Relaxed structures: SrBe2P2

Films of SrBe2P2 were cut with (100) or (101) faces. Each has the bulk's composition, and bare surfaces. Indices refer to the conventional cell of the ordered crystal (I4/mmm). The in-plane lattice was held at the bulk's, and all atoms relaxed.

The (100) surface of SrBe2P2 (I4/mmm), 9.1 Å film, relaxed in HSE06:
25
Lattice="12.4461 0 0 0 3.6638 0 0 0 20.3098" pbc="T T F"
P 2.097 1.832 6.402
P 10.349 1.832 6.402
Sr 6.223 1.832 6.725
Be 2.991 0 6.801
Be 9.455 0 6.801
Sr 0 0 7.902
P 4.489 0 8.335
P 7.957 0 8.335
Be 3.142 1.832 8.322
Be 9.304 1.832 8.322
Be 3.093 0 10.155
Be 9.354 0 10.155
P 1.909 1.832 10.155
Sr 6.223 1.832 10.155
P 10.537 1.832 10.155
P 4.489 0 11.975
P 7.957 0 11.975
Be 3.142 1.832 11.988
Be 9.304 1.832 11.988
Sr 0 0 12.408
Be 2.991 0 13.509
Be 9.455 0 13.509
Sr 6.223 1.832 13.585
P 2.097 1.832 13.908
P 10.349 1.832 13.908

The (100) surface of SrBe2P2 (I4/mmm), 9.1 Å film, relaxed in PBEsol:
25
Lattice="12.2819 0 0 0 3.6453 0 0 0 20.3098" pbc="T T F"
P 2.04 1.823 6.414
P 10.242 1.823 6.414
Sr 6.141 1.823 6.736
Be 2.95 0 6.816
Be 9.332 0 6.816
Sr 0 0 7.959
Be 3.096 1.823 8.328
Be 9.186 1.823 8.328
P 4.437 0 8.357
P 7.845 0 8.357
Be 3.048 0 10.155
Be 9.234 0 10.155
P 1.847 1.823 10.155
Sr 6.141 1.823 10.155
P 10.435 1.823 10.155
P 4.437 0 11.953
P 7.845 0 11.953
Be 3.096 1.823 11.981
Be 9.186 1.823 11.981
Sr 0 0 12.351
Be 2.95 0 13.494
Be 9.332 0 13.494
Sr 6.141 1.823 13.574
P 2.04 1.823 13.895
P 10.242 1.823 13.895

The (100) surface of SrBe2P2 (I4/mmm), 9.1 Å film, relaxed in r2SCAN:
25
Lattice="12.4707 0 0 0 3.6747 0 0 0 20.3098" pbc="T T F"
P 2.097 1.837 6.395
P 10.374 1.837 6.395
Sr 6.235 1.837 6.718
Be 2.993 0 6.788
Be 9.478 0 6.788
Sr 0 0 7.908
P 4.49 0 8.33
P 7.981 0 8.33
Be 3.147 1.837 8.313
Be 9.324 1.837 8.313
Be 3.098 0 10.155
Be 9.373 0 10.155
P 1.912 1.837 10.155
Sr 6.235 1.837 10.155
P 10.558 1.837 10.155
P 4.49 0 11.98
P 7.981 0 11.98
Be 3.147 1.837 11.997
Be 9.324 1.837 11.997
Sr 0 0 12.401
Be 2.993 0 13.521
Be 9.478 0 13.521
Sr 6.235 1.837 13.592
P 2.097 1.837 13.915
P 10.374 1.837 13.915

The (101) surface of SrBe2P2 (I4/mmm), 10.5 Å film, relaxed in HSE06:
15
Lattice="3.6638 0 0 -1.8319 6.487 0 0 0 22.4818" pbc="T T F"
P 1.832 1.081 6.528
Be 0 1.966 7.062
Sr 1.832 5.457 7.715
Be 1.832 1.861 8.591
P 0 3.139 8.874
P 1.832 0.174 10.055
Be 0 1.4 10.344
Sr 1.832 4.385 11.241
Be 1.832 0.883 12.138
P 0 2.109 12.427
P 0 5.631 13.608
Be 0 0.422 13.891
Sr 1.832 3.312 14.767
Be 1.832 0.317 15.42
P 0 1.202 15.954

The (101) surface of SrBe2P2 (I4/mmm), 10.5 Å film, relaxed in PBEsol:
15
Lattice="3.6453 0 0 -1.8226 6.4057 0 0 0 22.4818" pbc="T T F"
P 1.823 1.105 6.55
Be 0 1.993 7.099
Sr 1.823 5.417 7.744
Be 1.823 1.871 8.614
P 0 3.148 8.917
P 1.823 0.169 10.047
Be 0 1.395 10.348
Sr 1.823 4.33 11.241
Be 1.823 0.859 12.134
P 0 2.085 12.435
P 0 5.512 13.565
Be 0 0.383 13.868
Sr 1.823 3.243 14.738
Be 1.823 0.261 15.383
P 0 1.149 15.932

The (101) surface of SrBe2P2 (I4/mmm), 10.5 Å film, relaxed in r2SCAN:
15
Lattice="3.6747 0 0 -1.8374 6.5004 0 0 0 22.4818" pbc="T T F"
P 1.837 1.086 6.515
Be 0 1.972 7.048
Sr 1.837 5.461 7.705
Be 1.837 1.866 8.577
P 0 3.142 8.868
P 1.837 0.176 10.05
Be 0 1.401 10.346
Sr 1.837 4.394 11.241
Be 1.837 0.886 12.136
P 0 2.111 12.432
P 0 5.645 13.614
Be 0 0.421 13.905
Sr 1.837 3.327 14.777
Be 1.837 0.316 15.434
P 0 1.201 15.966
